Relaxed structures: Si0.75Ge0.25/Si0.375Ge0.625 on Ge(001)

Each layer is strained to the substrate's lattice, and an alloy is one quasirandom cell.

A superlattice of the two layers (Ge39Si57), relaxed in r2SCAN:
96
Lattice="7.9903 0 0 0 7.9903 0 0 0 32.5358" pbc="T T T"
Si 0.023 3.993 0.645
Si 3.968 4.024 0.62
Si 0.001 0.001 0.69
Si 3.991 7.959 0.654
Si 5.977 0.007 1.978
Si 2.004 3.998 1.975
Ge 5.983 3.987 1.96
Si 2.01 7.987 1.989
Si 2.032 1.998 3.291
Si 5.954 1.978 3.304
Si 2.001 5.992 3.319
Ge 5.987 6.013 3.363
Ge -0.001 1.989 4.617
Si 3.992 2.016 4.651
Si 0.035 5.999 4.665
Si 3.958 5.974 4.686
Ge 3.99 0.008 6.027
Ge 0.027 4.01 6.017
Si 3.968 3.987 5.999
Ge 0.004 7.973 6.047
Si 2.002 0.027 7.392
Si 2.027 3.968 7.367
Ge 5.962 3.999 7.386
Si 5.988 7.988 7.41
Si 2.002 1.998 8.709
Si 5.989 1.978 8.737
Ge 2.007 5.993 8.716
Si 5.985 6.014 8.745
Si 0.012 1.998 10.037
Si 3.984 1.992 10.046
Si 4.014 6 10.076
Si 7.973 5.995 10.066
Si 0.006 0.01 11.376
Si 3.99 0.006 11.384
Si 0.026 3.988 11.36
Si 3.97 3.991 11.359
Si 5.992 0.032 12.686
Si 2 3.999 12.709
Ge 5.991 3.963 12.69
Si 1.999 7.988 12.707
Si 2.02 1.992 14.019
Si 1.998 5.999 14.044
Ge 5.995 6.023 14.047
Si 5.972 1.97 14.05
Ge 0.01 1.988 15.385
Si 3.988 1.988 15.369
Si 0.021 6.002 15.389
Si 3.976 6.003 15.385
Si 4.009 0.001 16.708
Si 0.005 4.026 16.703
Si 3.993 3.995 16.671
Si 7.979 7.96 16.739
Si 5.987 0.013 18.05
Ge 5.986 3.981 18.044
Ge 2.007 4.029 18.053
Ge 2.008 7.958 18.081
Ge 1.996 2.008 19.443
Si 5.994 1.973 19.397
Ge 5.963 6.019 19.443
Si 2.029 5.984 19.469
Ge 4.034 2 20.798
Ge 7.951 1.999 20.81
Ge 0.025 5.989 20.821
Si 3.974 5.99 20.818
Ge 0.004 0.004 22.229
Ge 4.024 4.016 22.208
Ge 7.962 3.99 22.248
Ge 3.99 7.969 22.188
Ge 2.012 0.03 23.636
Ge 2.012 3.966 23.635
Si 5.98 4.001 23.61
Ge 5.979 7.981 23.611
Si 2.029 1.996 25.025
Ge 5.961 2.026 24.993
Ge 2.025 5.996 25.032
Ge 5.963 5.962 25
Ge 0.023 2 26.383
Si 3.975 2 26.382
Si 4.008 5.99 26.404
Ge 7.974 5.991 26.407
Si 4.025 0.004 27.706
Si 0.003 3.994 27.749
Si 3.992 3.992 27.701
Si 7.96 0.002 27.754
Si 5.981 0.028 29.079
Ge 2.009 4.027 29.088
Ge 5.981 3.964 29.081
Ge 2.009 7.958 29.062
Si 5.986 1.97 30.448
Ge 2.002 1.986 30.45
Si 2.025 6.004 30.475
Ge 5.963 6.02 30.455
Ge 4.016 1.986 31.841
Ge 7.967 1.984 31.836
Ge 0.025 6.005 31.84
Si 3.97 6.002 31.831
